Relaxed crystal structures

Pd3Hg2O2 (R-3m), relaxed in r2SCAN:
{"group": "R-3m", "cell": {"a": 5.667, "c": 13.459}, "sites": [["Pd", "9d", 0.5, 0, 0.5], ["Hg", "3a", 0, 0, 0], ["Hg", "3b", 0, 0, 0.5], ["O", "6c", 0, 0, 0.2533]]}

Pd3Hg2S2 (R-3m), relaxed in r2SCAN:
{"group": "R-3m", "cell": {"a": 5.764, "c": 14.131}, "sites": [["Pd", "9d", 0.5, 0, 0.5], ["Hg", "3a", 0, 0, 0], ["Hg", "3b", 0, 0, 0.5], ["S", "6c", 0, 0, 0.2797]]}

Ni3HgSnS2 (R-3m), relaxed in r2SCAN:
{"group": "R-3m", "cell": {"a": 5.411, "c": 13.647}, "sites": [["Ni", "9d", 0.5, 0, 0.5], ["Sn", "3a", 0, 0, 0], ["Hg", "3b", 0, 0, 0.5], ["S", "6c", 0, 0, 0.274]]}

CsPd3HgO2 (R-3m), relaxed in r2SCAN:
{"group": "R-3m", "cell": {"a": 5.54, "c": 19.546}, "sites": [["Pd", "9d", 0.5, 0, 0.5], ["Cs", "3a", 0, 0, 0], ["Hg", "3b", 0, 0, 0.5], ["O", "6c", 0, 0, 0.2298]]}

CsPd3HgS2 (R-3m), relaxed in r2SCAN:
{"group": "R-3m", "cell": {"a": 5.613, "c": 20.905}, "sites": [["Pd", "9d", 0.5, 0, 0.5], ["Cs", "3a", 0, 0, 0], ["Hg", "3b", 0, 0, 0.5], ["S", "6c", 0, 0, 0.2463]]}

KPd3HgS2 (R-3m), relaxed in r2SCAN:
{"group": "R-3m", "cell": {"a": 5.59, "c": 18.479}, "sites": [["Pd", "9d", 0.5, 0, 0.5], ["K", "3a", 0, 0, 0], ["Hg", "3b", 0, 0, 0.5], ["S", "6c", 0, 0, 0.2573]]}

BaPd3HgS2 (R-3m), relaxed in PBE:
{"group": "R-3m", "cell": {"a": 5.688, "c": 17.872}, "sites": [["Pd", "9d", 0.5, 0, 0.5], ["Ba", "3a", 0, 0, 0], ["Hg", "3b", 0, 0, 0.5], ["S", "6c", 0, 0, 0.262]]}

NaPd3HgS2 (R-3m), relaxed in r2SCAN:
{"group": "R-3m", "cell": {"a": 5.588, "c": 16.079}, "sites": [["Pd", "9d", 0.5, 0, 0.5], ["Na", "3a", 0, 0, 0], ["Hg", "3b", 0, 0, 0.5], ["S", "6c", 0, 0, 0.2707]]}

KPd3ZnS2 (R-3m), relaxed in PBE:
{"group": "R-3m", "cell": {"a": 5.488, "c": 19.413}, "sites": [["Pd", "9d", 0.5, 0, 0.5], ["K", "3a", 0, 0, 0], ["Zn", "3b", 0, 0, 0.5], ["S", "6c", 0, 0, 0.2546]]}

KPd3HgSe2 (R-3m), relaxed in r2SCAN:
{"group": "R-3m", "cell": {"a": 5.609, "c": 18.924}, "sites": [["Pd", "9d", 0.5, 0, 0.5], ["K", "3a", 0, 0, 0], ["Hg", "3b", 0, 0, 0.5], ["Se", "6c", 0, 0, 0.2636]]}
